Relaxed crystal structures

Fe2CoAl8 (C2/m), relaxed in r2SCAN:
{"group": "C2/m", "cell": {"a": 16.324, "b": 4.071, "c": 4.935, "beta": 106.57}, "sites": [["Fe", "4i", 0.3078, 0, 0.2054], ["Co", "2a", 0, 0, 0], ["Al", "4i", 0.0865, 0, 0.4756], ["Al", "4i", 0.1517, 0, 0.0218], ["Al", "4i", 0.2624, 0, 0.6711], ["Al", "4i", 0.4559, 0, 0.1814]]}

ThFeAl (P-62m), relaxed in r2SCAN:
{"group": "P-62m", "cell": {"a": 6.981, "c": 4.26}, "sites": [["Th", "3g", 0.5729, 0, 0.5], ["Al", "3f", 0.2284, 0, 0], ["Fe", "2c", "1/3", "2/3", 0], ["Fe", "1b", 0, 0, 0.5]]}

FeAl2Te (P4/nmm), relaxed in r2SCAN:
{"group": "P4/nmm", "origin": 1, "cell": {"a": 3.857, "c": 10.735}, "sites": [["Fe", "2c", 0, 0.5, -0.0124], ["Al", "4f", 0, 0, 0.1591], ["Te", "2c", 0, 0.5, 0.3479]]}

HfFe3Al2 (P-3m1), relaxed in r2SCAN:
{"group": "P-3m1", "cell": {"a": 4.242, "c": 5.323}, "sites": [["Hf", "1a", 0, 0, 0], ["Fe", "1b", 0, 0, 0.5], ["Fe", "2d", "1/3", "2/3", 0.8108], ["Al", "2d", "1/3", "2/3", 0.3211]]}

CaFe2Al3 (P6/mmm), relaxed in r2SCAN:
{"group": "P6/mmm", "cell": {"a": 5.498, "c": 3.918}, "sites": [["Ca", "1a", 0, 0, 0], ["Fe", "2c", "1/3", "2/3", 0], ["Al", "3g", 0.5, 0, 0.5]]}

LaFe2Al3 (P6/mmm), relaxed in r2SCAN:
{"group": "P6/mmm", "cell": {"a": 5.518, "c": 4.072}, "sites": [["La", "1a", 0, 0, 0], ["Fe", "2c", "1/3", "2/3", 0], ["Al", "3g", 0.5, 0, 0.5]]}

WFeAl4 (P4/mmm), relaxed in r2SCAN:
{"group": "P4/mmm", "cell": {"a": 3.115, "c": 8.673}, "sites": [["Fe", "1a", 0, 0, 0], ["W", "1d", 0.5, 0.5, 0.5], ["Al", "2h", 0.5, 0.5, 0.1484], ["Al", "2g", 0, 0, 0.3269]]}

FeCo4Al3 (P4/mmm), relaxed in r2SCAN:
{"group": "P4/mmm", "cell": {"a": 4.045, "c": 5.589}, "sites": [["Fe", "1a", 0, 0, 0], ["Co", "4i", 0, 0.5, 0.2477], ["Al", "1c", 0.5, 0.5, 0], ["Al", "1b", 0, 0, 0.5], ["Al", "1d", 0.5, 0.5, 0.5]]}

FeAlSi (Fdd2), relaxed in r2SCAN:
{"group": "Fdd2", "cell": {"a": 8.591, "b": 4.402, "c": 7.646}, "sites": [["Fe", "8a", 0, 0, 0], ["Al", "8a", 0, 0, 0.3336], ["Si", "8a", 0, 0, 0.6735]]}

FeBeAl (C2), relaxed in r2SCAN:
{"group": "C2", "cell": {"a": 4.445, "b": 7.359, "c": 4.478, "beta": 114.04}, "sites": [["Fe", "2a", 0, 0, 0], ["Fe", "2b", 0, 0.1966, 0.5], ["Be", "2a", 0, 0.6857, 0], ["Be", "2b", 0, 0.871, 0.5], ["Al", "2a", 0, 0.3374, 0], ["Al", "2b", 0, 0.5386, 0.5]]}
